Relaxed structures from a DFT study of the Ru vacancy at the coherent twin boundary on (111) in Ru (Fm-3m)

They can include metastable forms and reference structures, such as a clean host or a free molecule. Learned potentials proposed many of the starting structures, and made any amorphous part.

A guest at one site (Ru191), relaxed in r2SCAN:
191
Lattice="8.0305 -4.6364 0 0 9.2729 0 0 0 34.8831" pbc="T T T"
Ru 4.015 -2.318 0.041
Ru 6.69 -2.315 0.041
Ru 2.681 0 0.041
Ru 5.354 0 0.041
Ru 1.34 2.321 0.041
Ru 4.015 2.318 0.041
Ru 6.69 2.315 0.041
Ru 0 4.636 0.041
Ru 2.677 4.636 0.041
Ru 5.35 4.636 0.041
Ru 1.34 6.951 0.041
Ru 5.371 -3.101 2.216
Ru 1.337 -0.772 2.218
Ru 4.017 -0.773 2.233
Ru 6.691 -0.771 2.233
Ru 0 1.544 2.218
Ru 2.66 1.536 2.216
Ru 5.352 1.544 2.233
Ru 1.339 3.866 2.233
Ru 4.013 3.863 2.233
Ru 6.694 3.865 2.218
Ru 0 6.201 2.216
Ru 2.678 6.18 2.233
Ru 6.697 -3.866 4.396
Ru 2.658 -1.534 4.355
Ru 5.346 -1.543 4.396
Ru 1.334 0.77 4.396
Ru 4.022 0.778 4.396
Ru 6.693 0.765 4.396
Ru 0 3.069 4.355
Ru 2.685 3.094 4.396
Ru 5.373 3.102 4.355
Ru 1.337 5.401 4.396
Ru 4.009 5.414 4.396
Ru 0 7.733 4.396
Ru 4.02 -2.321 6.62
Ru 6.689 -2.321 6.616
Ru 0 0 6.627
Ru 2.676 0.004 6.616
Ru 5.354 0 6.608
Ru 1.342 2.316 6.616
Ru 4.01 2.315 6.62
Ru 6.696 2.317 6.616
Ru 0 4.642 6.62
Ru 2.677 4.636 6.608
Ru 5.354 4.641 6.616
Ru 1.335 6.953 6.616
Ru 5.353 -3.091 8.751
Ru 1.339 -0.773 8.758
Ru 4.015 -0.773 8.756
Ru 6.693 -0.772 8.756
Ru 0 1.547 8.758
Ru 2.678 1.546 8.751
Ru 5.353 1.546 8.756
Ru 1.338 3.864 8.756
Ru 4.015 3.863 8.756
Ru 6.691 3.863 8.758
Ru 0 6.181 8.751
Ru 2.678 6.182 8.756
Ru 4.015 -2.318 10.896
Ru 6.691 -2.318 10.894
Ru 0 0 10.894
Ru 2.678 0 10.894
Ru 5.354 0 10.894
Ru 1.339 2.319 10.894
Ru 4.015 2.318 10.896
Ru 6.692 2.317 10.894
Ru 0 4.636 10.896
Ru 2.677 4.636 10.894
Ru 5.353 4.637 10.894
Ru 1.339 6.954 10.894
Ru 6.692 -3.864 13.123
Ru 2.677 -1.545 13.121
Ru 5.353 -1.545 13.123
Ru 1.338 0.773 13.123
Ru 4.016 0.773 13.123
Ru 6.692 0.772 13.123
Ru 0 3.091 13.121
Ru 2.677 3.091 13.123
Ru 5.354 3.091 13.121
Ru 1.338 5.409 13.123
Ru 4.015 5.41 13.123
Ru 0 7.727 13.123
Ru 5.354 -3.091 15.289
Ru 1.338 -0.773 15.29
Ru 4.015 -0.773 15.29
Ru 6.692 -0.773 15.29
Ru 0 1.545 15.29
Ru 2.677 1.545 15.289
Ru 5.354 1.546 15.29
Ru 1.338 3.863 15.29
Ru 4.016 3.864 15.29
Ru 6.692 3.864 15.29
Ru 0 6.182 15.289
Ru 2.677 6.182 15.29
Ru 4.015 -2.318 17.482
Ru 6.692 -2.318 17.482
Ru 0 0 17.482
Ru 2.677 0 17.482
Ru 5.354 0 17.482
Ru 1.338 2.318 17.482
Ru 4.015 2.318 17.482
Ru 6.692 2.318 17.482
Ru 0 4.636 17.482
Ru 2.677 4.636 17.482
Ru 5.354 4.636 17.482
Ru 1.338 6.955 17.482
Ru 6.692 -3.864 19.675
Ru 2.677 -1.545 19.676
Ru 5.354 -1.546 19.675
Ru 1.338 0.773 19.675
Ru 4.015 0.773 19.675
Ru 6.692 0.773 19.675
Ru 0 3.091 19.676
Ru 2.677 3.091 19.675
Ru 5.354 3.091 19.676
Ru 1.338 5.409 19.675
Ru 4.016 5.409 19.675
Ru 0 7.728 19.675
Ru 5.354 -3.091 21.844
Ru 1.338 -0.773 21.842
Ru 4.016 -0.773 21.842
Ru 6.692 -0.772 21.842
Ru 0 1.546 21.842
Ru 2.677 1.545 21.844
Ru 5.353 1.545 21.842
Ru 1.338 3.864 21.842
Ru 4.015 3.863 21.842
Ru 6.692 3.864 21.842
Ru 0 6.182 21.844
Ru 2.677 6.182 21.842
Ru 4.015 -2.318 24.069
Ru 6.692 -2.317 24.071
Ru 0 0 24.071
Ru 2.678 0 24.071
Ru 5.354 0 24.071
Ru 1.339 2.319 24.071
Ru 4.015 2.318 24.069
Ru 6.691 2.318 24.071
Ru 0 4.637 24.069
Ru 2.677 4.636 24.071
Ru 5.353 4.636 24.071
Ru 1.339 6.954 24.071
Ru 6.691 -3.863 26.207
Ru 2.678 -1.546 26.214
Ru 5.353 -1.546 26.208
Ru 1.339 0.773 26.207
Ru 4.015 0.773 26.208
Ru 6.693 0.772 26.208
Ru 0 3.092 26.214
Ru 2.678 3.091 26.208
Ru 5.353 3.091 26.214
Ru 1.338 5.409 26.208
Ru 4.015 5.41 26.208
Ru 0 7.726 26.207
Ru 4.01 -2.315 28.345
Ru 6.696 -2.317 28.349
Ru 0 0 28.338
Ru 2.676 -0.004 28.349
Ru 1.335 2.32 28.349
Ru 4.02 2.321 28.345
Ru 6.689 2.321 28.349
Ru 0 4.631 28.345
Ru 5.354 4.632 28.349
Ru 1.342 6.957 28.349
Ru 5.354 0 28.356
Ru 2.677 4.636 28.356
Ru 5.373 -3.102 30.61
Ru 1.334 -0.77 30.568
Ru 4.022 -0.778 30.569
Ru 6.693 -0.765 30.569
Ru 0 1.54 30.568
Ru 2.658 1.534 30.61
Ru 5.346 1.543 30.569
Ru 1.337 3.872 30.569
Ru 4.009 3.859 30.569
Ru 6.697 3.866 30.568
Ru 0 6.204 30.61
Ru 2.685 6.179 30.569
Ru 6.694 -3.865 32.747
Ru 2.66 -1.536 32.749
Ru 5.352 -1.544 32.732
Ru 1.337 0.772 32.747
Ru 4.017 0.773 32.732
Ru 6.691 0.771 32.732
Ru 0 3.072 32.749
Ru 2.678 3.093 32.732
Ru 5.371 3.101 32.749
Ru 1.339 5.407 32.732
Ru 4.013 5.41 32.732
Ru 0 7.729 32.747
